Relaxed surfaces of Sr2Al7Cu (P4mm)

Miller indices refer to the conventional cell with roughly a = 4.3 Å, c = 11.1 Å. A slab's termination, or an adsorbate's site, needn't be the most stable one. Unless it was free, the lattice is the bulk crystal's, which may come from another functional.

A (112) slab (28 Al, 4 Cu and 8 Sr atoms), relaxed in r2SCAN+rVV10 with the first 20 atoms held:
40
Lattice="6.0566 0 0 0 12.9087 0 0 0 24.6968" pbc="T T F"
Cu 3.028 2.277 10.374
Al 3.028 8.798 10.41
Sr 0 3.444 10.995
Al 1.514 6.67 10.994
Al 4.542 6.67 10.994
Sr 0 9.992 11.044
Al 1.514 0.37 11.076
Al 4.542 0.37 11.076
Al 3.028 4.483 11.547
Al 3.028 11.129 11.648
Cu 0 0.856 13.049
Al 0 7.377 13.084
Sr 3.028 2.023 13.669
Al 1.514 5.249 13.668
Al 4.542 5.249 13.668
Sr 3.028 8.571 13.718
Al 1.514 11.858 13.75
Al 4.542 11.858 13.75
Al 0 3.063 14.221
Al 0 9.708 14.323
Al 0 10.003 7.704
Cu 0 3.575 8.125
Sr 3.028 4.831 8.213
Sr 3.028 11.304 8.205
Al 1.636 8.054 8.303
Al 4.42 8.054 8.303
Al 1.554 1.653 8.513
Al 4.502 1.653 8.513
Al 0 6.001 8.706
Al 0 12.432 8.806
Cu 3.028 12.422 15.761
Al 3.028 5.934 15.983
Al 1.402 3.867 16.341
Al 4.654 3.867 16.341
Al 1.524 10.476 16.34
Al 4.532 10.476 16.34
Sr 0 0.654 16.441
Sr 0 7.143 16.529
Al 3.028 1.806 16.841
Al 3.028 8.429 17.021

A (103) slab (28 Al, 4 Cu and 8 Sr atoms), relaxed in r2SCAN+rVV10 with the first 20 atoms held:
40
Lattice="4.2826 0 0 0 17.1762 0 0 0 25.479" pbc="T T F"
Al 0 0.741 10.542
Al 2.141 9.446 10.673
Al 0 15.207 10.713
Al 2.141 6.762 10.876
Sr 0 4.306 11.333
Sr 2.141 12.824 11.254
Al 2.141 1.807 11.743
Cu 0 10.345 11.687
Al 2.141 16.316 11.964
Al 0 7.844 12.094
Al 0 14.714 13.385
Al 2.141 6.242 13.515
Al 0 12.003 13.556
Al 2.141 3.559 13.718
Sr 2.141 9.621 14.097
Sr 0 1.102 14.175
Cu 0 7.141 14.529
Al 2.141 15.78 14.585
Al 2.141 13.112 14.806
Al 0 4.64 14.937
Al 0 1.326 7.786
Al 0 3.908 7.942
Al 2.141 10.03 8.015
Al 2.141 12.64 8.032
Sr 2.141 16.047 8.298
Sr 0 7.6 8.475
Al 2.141 5.081 8.808
Cu 0 13.545 8.923
Al 2.141 2.405 9.149
Al 0 11.078 9.23
Al 0 11.417 16.205
Al 2.141 2.918 16.429
Al 0 8.732 16.461
Al 2.141 0.228 16.695
Sr 2.141 6.313 16.986
Sr 0 14.895 17.032
Cu 0 3.751 17.15
Al 2.141 9.878 17.447
Al 2.141 12.471 17.528
Al 0 1.398 17.579

A (100) slab (21 Al, 3 Cu and 6 Sr atoms), relaxed in r2SCAN+rVV10 with the first 10 atoms held:
30
Lattice="4.2826 0 0 0 11.3997 0 0 0 26.1066" pbc="T T F"
Al 2.141 2.832 11.983
Cu 0 4.187 11.983
Al 0 6.686 11.983
Al 2.141 8.357 11.983
Sr 0 11.314 11.983
Al 2.141 1.203 14.124
Al 0 2.832 14.124
Sr 2.141 5.509 14.124
Al 0 8.357 14.124
Al 2.141 9.962 14.124
Al 0 6.734 7.519
Sr 0 11.318 7.563
Al 2.141 2.868 7.746
Al 2.141 8.342 7.721
Cu 0 4.22 7.775
Al 2.141 1.195 9.803
Al 0 2.812 9.837
Sr 2.141 5.521 9.794
Al 0 8.32 9.777
Al 2.141 9.963 9.784
Al 2.141 2.768 16.299
Cu 0 4.223 16.291
Al 0 6.713 16.328
Al 2.141 8.446 16.34
Sr 0 11.271 16.324
Al 0 2.738 18.213
Al 0 8.412 18.342
Sr 2.141 5.475 18.497
Al 2.141 1.239 18.581
Al 2.141 9.935 18.629

A (101) slab (21 Al, 3 Cu and 6 Sr atoms), relaxed in r2SCAN+rVV10 with the first 12 atoms held:
30
Lattice="4.2826 0 0 0 12.1776 0 0 0 27.3902" pbc="T T F"
Sr 2.141 2.898 11.672
Sr 0 9.085 11.709
Al 0 5.564 12.674
Al 2.141 11.817 12.735
Cu 0 0.907 13.212
Al 2.141 7.067 13.238
Al 0 3.246 14.09
Al 2.141 9.538 14.167
Al 2.141 4.811 14.678
Al 0 11.063 14.74
Sr 2.141 1.392 15.681
Sr 0 7.579 15.718
Sr 0 10.872 7.722
Al 2.141 1.157 8.78
Al 0 7.147 8.818
Al 2.141 8.604 9.032
Cu 0 2.336 9.299
Al 0 4.767 9.838
Al 2.141 11.026 10.127
Al 2.141 6.373 10.636
Al 0 0.348 10.766
Al 0 4.07 16.688
Al 2.141 10.256 16.703
Cu 0 11.616 17.235
Al 2.141 5.578 17.471
Al 0 1.782 18.19
Al 2.141 8.092 18.348
Al 2.141 3.238 18.573
Al 0 9.562 18.563
Sr 2.141 11.919 19.587

A (223) slab (56 Al, 8 Cu and 16 Sr atoms), relaxed in r2SCAN+rVV10 with the first 32 atoms held:
80
Lattice="6.0566 0 0 3.0283 24.5428 0 0 0 26.8464" pbc="T T F"
Al 1.514 4.961 11.326
Al 4.542 4.961 11.326
Al 3.028 9.465 11.49
Sr 6.057 1.755 11.678
Al 6.057 18.724 11.92
Al 3.028 2.848 12.113
Al 4.542 23.25 12.094
Al 7.571 23.25 12.094
Sr 3.028 19.98 12.42
Cu 6.057 12.238 12.595
Al 4.542 16.672 12.732
Al 7.571 16.672 12.732
Al 6.057 21.176 12.897
Sr 3.028 13.466 13.085
Al 6.057 5.892 13.326
Al 1.514 10.418 13.5
Al 4.542 10.418 13.5
Al 6.057 14.559 13.52
Sr 3.028 7.148 13.827
Cu 3.028 23.949 14.002
Al 1.514 3.84 14.139
Al 4.542 3.84 14.139
Al 6.057 8.344 14.304
Sr 3.028 0.634 14.491
Al 3.028 17.603 14.733
Al 6.057 1.727 14.927
Al 4.542 22.129 14.907
Al 7.571 22.129 14.907
Sr 6.057 18.859 15.233
Cu 3.028 11.117 15.408
Al 4.542 15.551 15.545
Al 7.571 15.551 15.545
Al 6.057 7.83 7.67
Sr 3.028 9.146 8.006
Al 1.675 12.375 8.131
Al 4.381 12.375 8.131
Al 6.056 10.391 8.448
Al 1.651 6.014 8.537
Al 4.406 6.014 8.537
Cu 6.056 1.555 8.819
Sr 3.028 2.807 8.767
Al 6.057 4.031 9.135
Al 3.028 19.667 9.101
Al 4.62 24.269 9.443
Al 7.493 24.269 9.443
Sr 6.056 20.99 9.457
Cu 3.028 13.369 9.905
Al 4.646 17.785 9.913
Al 7.466 17.785 9.912
Al 3.029 22.196 9.934
Sr 6.056 14.619 10.183
Al 3.027 15.761 10.531
Al 3.029 7.015 10.562
Al 1.458 11.49 10.684
Al 4.598 11.49 10.684
Sr 6.057 8.24 11.019
Cu 3.028 0.553 11.303
Al 3.028 20.041 15.665
Sr 6.057 12.352 15.823
Al 1.525 9.288 16.273
Al 4.532 9.287 16.273
Al 3.029 13.439 16.282
Al 3.028 4.768 16.383
Sr 6.057 6.024 16.789
Cu 6.057 22.89 16.843
Al 1.402 2.746 16.947
Al 4.655 2.747 16.947
Al 3.028 7.346 17.213
Sr 3.029 24.11 17.394
Al 4.538 21.022 17.616
Al 7.576 21.021 17.617
Al 3.029 0.751 17.675
Al 6.057 16.478 17.763
Cu 6.057 10.305 17.998
Sr 3.029 17.743 18.17
Al 4.423 14.453 18.324
Al 7.691 14.453 18.324
Al 6.057 19.074 18.517
Sr 3.029 11.192 18.719
Al 6.058 12.517 19.103

A (112) slab (56 Al, 8 Cu and 16 Sr atoms), relaxed in r2SCAN+rVV10 with the first 24 atoms held:
80
Lattice="12.1131 0 0 0 12.9087 0 0 0 26.0971" pbc="T T F"
Cu 0 0.856 11.775
Cu 6.057 0.856 11.775
Al 0 7.377 11.81
Al 6.057 7.377 11.81
Sr 3.028 2.023 12.395
Sr 9.085 2.023 12.395
Al 1.514 5.249 12.394
Al 4.542 5.249 12.394
Al 7.571 5.249 12.394
Al 10.599 5.249 12.394
Sr 3.028 8.571 12.444
Sr 9.085 8.571 12.444
Al 1.514 11.858 12.476
Al 4.542 11.858 12.476
Al 7.571 11.858 12.476
Al 10.599 11.858 12.476
Al 0 3.063 12.947
Al 6.057 3.063 12.947
Al 0 9.708 13.049
Al 6.057 9.708 13.049
Cu 3.028 12.344 14.449
Cu 9.085 12.344 14.449
Al 3.028 5.956 14.484
Al 9.085 5.956 14.484
Al 0 0.729 7.988
Al 3.033 8.587 9.095
Al 9.08 8.587 9.095
Cu 2.987 2.179 9.445
Cu 9.126 2.179 9.445
Sr 6.057 3.399 9.623
Sr 0 3.523 9.62
Sr 6.057 9.862 9.556
Sr 0 9.954 9.6
Al 4.665 6.635 9.71
Al 7.448 6.635 9.71
Al 1.397 6.662 9.711
Al 10.716 6.662 9.711
Al 1.59 0.195 9.949
Al 4.594 0.243 9.913
Al 7.52 0.243 9.913
Al 10.523 0.195 9.949
Al 3.033 4.591 10.106
Al 9.08 4.591 10.106
Al 3.099 10.981 10.245
Al 9.014 10.981 10.245
Sr 6.057 0.585 15.026
Sr 0 0.657 15.033
Al 1.491 3.828 15.096
Al 10.622 3.828 15.096
Al 4.59 3.854 15.143
Al 7.524 3.854 15.143
Sr 6.057 7.108 15.088
Sr 0 7.082 15.179
Al 4.53 10.427 15.246
Al 7.583 10.427 15.246
Al 1.508 10.468 15.17
Al 10.606 10.468 15.17
Al 3.058 1.659 15.572
Al 9.055 1.659 15.572
Al 2.991 8.261 15.693
Al 9.122 8.261 15.693
Cu 6.057 10.986 17.221
Cu 0 11.084 17.153
Al 0 4.383 17.33
Al 6.057 4.542 17.446
Al 1.448 9.146 17.634
Al 10.665 9.146 17.634
Al 1.694 2.417 17.731
Al 4.452 2.45 17.723
Al 7.661 2.45 17.723
Al 10.42 2.417 17.731
Al 4.467 9.059 17.771
Al 7.646 9.059 17.771
Sr 2.986 5.708 17.894
Sr 9.128 5.708 17.894
Sr 3.036 12.174 17.859
Sr 9.077 12.174 17.859
Al 0 0.435 18.244
Al 6.057 0.39 18.231
Al 6.057 7.055 18.382

A (213) slab (42 Al, 6 Cu and 12 Sr atoms), relaxed in r2SCAN+rVV10 with the first 22 atoms held:
60
Lattice="9.5763 0 0 -1.9153 12.7659 0 0 0 25.6144" pbc="T T F"
Sr 0 4.387 11.121
Sr -0.958 10.863 11.073
Cu 1.915 12.475 11.333
Al 2.873 6.025 11.367
Al 0.958 7.889 11.5
Al 1.915 1.35 11.579
Al 4.788 1.781 12.434
Al 3.831 8.32 12.355
Al 1.915 10.244 12.458
Al 2.873 3.667 12.556
Sr 5.746 5.249 12.831
Sr 4.788 11.725 12.784
Cu 0 0.571 13.044
Al -0.958 6.887 13.078
Al 6.703 8.751 13.21
Al 7.661 2.212 13.289
Al 0.958 2.643 14.144
Al 0 9.182 14.065
Al 7.661 11.106 14.168
Al 8.619 4.529 14.266
Sr 1.915 6.111 14.541
Sr 0.958 12.587 14.494
Sr 7.7 2.576 7.734
Al 0.989 4.404 7.805
Al -0.895 6.086 8.231
Cu -0.152 10.848 8.293
Al 7.573 12.461 8.396
Al -0.029 8.459 8.839
Al 1.001 2.043 8.993
Al 1.893 6.582 8.974
Al 2.831 0.174 9.153
Sr 2.859 10.042 9.204
Sr 3.805 3.581 9.315
Al 6.605 5.218 9.542
Al 5.643 0.542 9.844
Al 4.702 7.036 9.783
Cu 5.685 11.724 9.764
Al 7.682 7.459 10.606
Al 5.746 9.348 10.563
Al 8.68 1.009 10.744
Al 6.658 2.838 10.79
Cu 5.78 1.41 14.809
Al 3.823 3.057 14.98
Al 4.792 7.765 14.975
Al 2.822 9.577 14.963
Al 6.745 3.499 15.797
Al 5.844 10.047 15.801
Al 3.891 11.875 15.947
Al 4.82 5.299 16.136
Sr 8.625 0.647 16.244
Sr 7.673 7.003 16.407
Cu 1.869 2.176 16.466
Al 0.05 3.94 16.633
Al -0.961 10.44 16.594
Al 0.976 8.596 16.734
Al 2.714 4.278 17.323
Al 1.873 10.955 17.361
Al -0.02 12.725 17.584
Al 1.01 6.144 17.707
Sr 4.715 1.606 17.836

A (111) slab (28 Al, 4 Cu and 8 Sr atoms), relaxed in r2SCAN+rVV10 with the first 15 atoms held:
40
Lattice="6.0566 0 0 3.0283 11.7951 0 0 0 26.6331" pbc="T T F"
Sr 3.028 10.157 11.341
Al 6.057 11.402 11.672
Al 4.542 6.911 12.045
Al 7.571 6.911 12.045
Cu 6.057 2.492 12.438
Sr 3.028 3.769 12.777
Al 6.057 4.907 13.08
Al 1.514 0.793 13.554
Al 4.542 0.793 13.554
Al 3.028 8.073 13.921
Sr 6.057 9.38 14.268
Al 3.028 10.625 14.599
Al 4.542 6.133 14.972
Al 7.571 6.133 14.972
Cu 3.028 1.714 15.365
Al 1.681 2.108 7.982
Al 4.375 2.108 7.982
Al 3.028 9.355 8.07
Sr 6.057 10.681 8.259
Al 6.057 0.188 8.535
Al 4.66 7.659 9.171
Al 7.453 7.659 9.171
Cu 3.028 3.292 9.638
Sr 6.057 4.553 9.769
Al 3.028 5.734 9.991
Al 1.46 1.524 10.626
Al 4.597 1.524 10.626
Al 6.057 8.869 11.059
Sr 6.057 2.986 15.631
Al 3.028 4.127 15.96
Al 1.527 0.001 16.442
Al 4.53 0.001 16.442
Al 6.057 7.323 17.084
Sr 3.028 8.61 17.347
Al 6.057 9.979 17.603
Al 1.628 5.368 17.867
Al 4.428 5.368 17.867
Cu 6.057 1.209 18.037
Sr 3.028 2.186 18.639
Al 6.057 3.537 18.875

A (111) slab (28 Al, 4 Cu and 8 Sr atoms), relaxed in r2SCAN+rVV10 with the first 15 atoms held:
40
Lattice="6.0566 0 0 3.0283 11.7951 0 0 0 26.7398" pbc="T T F"
Al 3.028 10.625 11.305
Al 4.542 6.133 11.678
Al 7.571 6.133 11.678
Cu 3.028 1.714 12.071
Sr 6.057 2.992 12.41
Al 3.028 4.129 12.712
Al 1.514 0.016 13.186
Al 4.542 0.016 13.186
Al 6.057 7.296 13.554
Sr 3.028 8.603 13.901
Al 6.057 9.848 14.231
Al 1.514 5.356 14.605
Al 4.542 5.356 14.605
Cu 6.057 0.937 14.998
Sr 3.028 2.215 15.337
Al 6.057 8.823 7.776
Sr 3.029 10.144 8.012
Al 6.059 11.419 8.407
Al 4.436 6.973 8.735
Al 7.679 6.975 8.736
Sr 3.03 3.702 9.302
Cu 6.059 2.549 9.492
Al 6.058 5.027 9.571
Al 1.536 0.742 10.278
Al 4.523 0.743 10.277
Al 3.029 8.086 10.684
Sr 6.057 9.367 11.045
Al 6.056 3.333 15.58
Al 4.517 11.064 16.12
Al 7.597 11.063 16.12
Al 3.028 6.46 16.61
Sr 6.055 7.773 16.942
Al 3.027 9.008 17.256
Al 1.36 4.628 17.489
Al 4.697 4.631 17.49
Cu 3.028 0.413 17.913
Sr 6.057 1.628 18.37
Al 3.03 2.848 18.467
Al 4.61 10.446 18.779
Al 7.502 10.446 18.78

A (212) slab (42 Al, 6 Cu and 12 Sr atoms), relaxed in r2SCAN+rVV10 with the first 22 atoms held:
60
Lattice="9.5763 0 0 1.9153 12.0261 0 0 0 26.2501" pbc="T T F"
Al 4.788 0.385 11.288
Cu 3.831 9.277 11.331
Sr 7.661 1.911 11.786
Al 5.746 5.019 11.751
Al 1.915 10.867 11.807
Al 3.831 6.909 12.127
Al 0.958 3.498 12.263
Al 8.619 5.324 12.659
Sr 6.703 8.329 12.66
Al 4.788 11.172 12.715
Al 0.958 0.995 13.104
Cu 9.576 9.887 13.147
Sr 3.831 2.521 13.601
Al 1.915 5.629 13.567
Al 7.661 11.477 13.623
Al 9.576 7.519 13.942
Al 6.703 4.108 14.078
Al 4.788 5.934 14.475
Sr 2.873 8.939 14.475
Al 10.534 11.782 14.53
Al 6.703 1.605 14.919
Cu 5.746 10.497 14.962
Sr 5.639 0.609 8.119
Cu 1.711 7.976 8.129
Al 3.891 3.865 8.28
Al 1.892 5.523 8.403
Al 9.495 9.643 8.431
Al 8.416 2.419 8.589
Sr 4.762 7.198 8.881
Al 6.523 4.164 8.98
Al 2.742 10.003 9.255
Al 10.519 11.929 9.328
Cu 7.593 8.743 9.677
Sr 1.882 1.407 9.812
Al 9.538 4.391 9.931
Al 5.639 10.312 9.991
Al 7.621 6.287 10.162
Al 4.784 2.844 10.494
Al 2.891 4.691 10.826
Sr 10.5 7.635 10.889
Al 8.696 10.623 10.921
Sr 9.625 3.258 15.35
Al 1.907 0.057 15.426
Al 7.653 6.236 15.423
Al 5.767 8.163 15.727
Al 2.919 4.708 16.036
Al 4.822 0.376 16.256
Al 10.551 6.533 16.301
Sr 8.657 9.494 16.419
Cu 1.909 10.985 16.783
Al 2.917 2.128 16.853
Al 7.776 0.748 17.173
Al 3.982 6.818 17.24
Sr 5.773 3.737 17.382
Al 2.077 8.629 17.531
Al 8.644 5.45 17.848
Al 0.824 0.946 17.877
Al 6.602 7.046 17.935
Sr 4.851 10.233 18.099
Al 8.773 2.852 18.453

A (223) slab (56 Al, 8 Cu and 16 Sr atoms), relaxed in r2SCAN+rVV10 with the first 30 atoms held:
80
Lattice="6.0566 0 0 3.0283 24.5428 0 0 0 26.9545" pbc="T T F"
Al 1.514 0.949 11.418
Al 4.542 0.949 11.418
Al 3.028 5.09 11.438
Sr 3.028 22.221 11.745
Cu 6.057 14.48 11.92
Al 4.542 18.914 12.057
Al 7.571 18.914 12.057
Al 6.057 23.418 12.222
Sr 3.028 15.708 12.409
Al 6.057 8.134 12.651
Al 4.542 12.66 12.825
Al 7.571 12.66 12.825
Al 6.057 16.801 12.845
Sr 3.028 9.39 13.151
Cu 6.057 1.648 13.326
Al 1.514 6.082 13.463
Al 4.542 6.082 13.463
Al 6.057 10.586 13.628
Sr 3.028 2.876 13.816
Al 3.028 19.845 14.058
Al 4.542 24.371 14.231
Al 7.571 24.371 14.231
Al 6.057 3.969 14.251
Sr 6.057 21.1 14.558
Cu 3.028 13.359 14.733
Al 4.542 17.793 14.87
Al 7.571 17.793 14.87
Al 3.028 22.297 15.035
Sr 6.057 14.587 15.222
Al 3.028 7.013 15.464
Al 1.513 8.177 7.958
Al 4.543 8.177 7.958
Sr 3.028 4.995 8.077
Cu 6.057 3.692 8.174
Al 3.028 21.874 8.433
Al 6.057 6.113 8.47
Al 1.614 1.922 8.787
Al 4.443 1.922 8.787
Sr 6.057 23.199 8.788
Al 4.676 20.023 9.26
Al 7.437 20.023 9.26
Al 3.028 24.411 9.265
Cu 3.028 15.569 9.521
Sr 6.057 16.807 9.482
Al 3.028 9.291 9.76
Al 3.028 18.029 9.857
Al 4.601 13.726 10.106
Al 7.512 13.726 10.106
Sr 6.057 10.499 10.185
Cu 3.028 2.79 10.646
Al 1.497 7.186 10.591
Al 4.559 7.186 10.591
Al 3.028 11.702 10.742
Sr 6.057 3.983 11.055
Al 6.057 20.967 11.307
Al 3.028 15.681 15.617
Al 1.515 11.544 15.692
Al 4.542 11.544 15.692
Sr 6.057 8.209 15.868
Cu 3.028 0.561 16.177
Al 1.512 4.972 16.276
Al 4.544 4.972 16.276
Al 3.028 9.445 16.395
Sr 6.057 1.784 16.764
Al 3.028 2.905 17.046
Al 4.542 23.249 16.97
Al 7.571 23.249 16.97
Al 6.057 18.708 17.095
Sr 3.028 19.975 17.502
Cu 6.057 12.281 17.62
Al 4.429 16.688 17.66
Al 7.684 16.688 17.66
Al 6.057 21.299 17.866
Sr 3.028 13.511 18.142
Al 6.057 5.85 18.278
Al 1.507 10.384 18.361
Al 4.549 10.384 18.361
Al 6.057 14.693 18.399
Sr 3.028 7.118 18.813
Al 6.057 8.373 19.177

A (001) slab (14 Al, 2 Cu and 4 Sr atoms), relaxed in r2SCAN+rVV10 with the first 6 atoms held:
20
Lattice="4.2826 0 0 0 8.5653 0 0 0 26.7997" pbc="T T F"
Cu 0 0 11.973
Cu 0 4.283 11.973
Sr 2.141 2.141 13.295
Sr 2.141 6.424 13.295
Al 0 0 14.471
Al 0 4.283 14.471
Sr 0 0 7.962
Al 2.141 2.242 8.988
Al 2.141 6.323 8.988
Al 2.141 0 10.635
Al 0 2.191 10.634
Al 0 6.374 10.634
Al 2.141 4.283 10.709
Al 2.141 0 16.101
Al 0 2.127 16.139
Al 2.141 4.283 16.141
Al 0 6.438 16.139
Al 2.141 2.033 17.843
Al 2.141 6.532 17.843
Sr 0 4.283 18.852
